Relaxed point defects in Co13Ir2 (P-1)

Each is one defect in a periodic cell, named by the atoms that it adds and removes. Nearby atoms may have rearranged, and its site needn't be the most stable one. Unless it was free, the lattice is the bulk crystal's, which may come from another functional.

One interstitial Be atom (BeCo65Ir10, net moment 130.1 μB), relaxed in r2SCAN with the lattice free:
76
Lattice="5.7755 -3.598 6.9774 6.633 -2.0178 -7.0439 2.8534 7.6952 7.0011" pbc="T T T"
Co 5.81 -1.372 -4.736
Ir 8.071 -2.229 -3.797
Ir 7.3 0.215 -3.306
Co 5.116 -0.717 -2.339
Co 8.775 1.705 -1.816
Co 7.316 -1.534 -1.41
Co 6.58 0.836 -0.954
Co 9.511 -2.369 -0.521
Co 12.402 -5.593 -0.063
Co 4.402 0.004 -0.022
Co 8.747 -0.006 -0.029
Co 7.303 -3.201 0.362
Co 11.665 -3.228 0.385
Co 3.624 2.335 0.4
Co 7.978 2.383 0.438
Co 7.339 4.806 0.833
Co 6.562 -0.864 0.863
Co 10.936 -0.882 0.87
Co 2.183 -0.844 0.893
Co 9.484 -4.095 1.281
Co 1.404 1.519 1.318
Co 5.833 1.494 1.307
Co 10.184 1.55 1.33
Co 5.261 3.783 1.393
Co 4.331 -1.711 1.768
Co 8.72 -1.714 1.762
Co 9.403 3.976 1.869
Co 3.613 0.676 2.263
Co 7.995 0.674 2.255
Co 2.793 2.942 2.636
Co 10.922 -2.586 2.681
Co 6.54 -2.527 2.712
Co 7.289 3.046 2.715
Co 11.653 3.084 2.668
Be 4.197 4.524 2.9
Ir 5.801 -0.155 3.239
Ir 10.207 -0.207 3.216
Ir 6.382 5.35 3.214
Ir 8.715 -3.412 3.676
Ir 9.446 2.25 3.737
Ir 5.036 2.401 3.692
Co 12.405 -1.021 4.118
Co 3.61 -1.024 4.228
Co 7.989 -1.019 4.217
Co 8.678 4.639 4.221
Co 11.675 1.385 4.629
Co 2.909 1.362 4.698
Co 7.258 1.38 4.699
Co 4.346 4.689 4.879
Co 10.204 -1.921 5.115
Co 10.933 3.786 5.125
Co 5.825 -1.886 5.165
Co 6.598 3.742 5.207
Co 5.067 0.505 5.614
Co 9.461 0.482 5.631
Co 13.852 0.511 5.563
Co 5.867 6.221 5.676
Co 13.101 2.941 6.018
Co 7.982 -2.729 6.055
Co 8.731 2.912 6.092
Co 4.33 2.786 6.176
Co 11.702 -0.4 6.299
Co 7.249 -0.344 6.518
Co 7.993 5.317 6.519
Co 3.469 5.382 6.775
Co 10.924 2.079 6.896
Co 6.528 2.022 6.991
Co 5.729 4.445 7.411
Co 8.722 1.166 7.879
Co 7.922 3.615 8.307
Co 6.468 0.327 8.776
Co 10.103 2.903 9.09
Co 5.753 2.716 9.239
Ir 7.996 1.823 10.262
Ir 7.212 4.293 10.706
Co 9.405 3.443 11.712
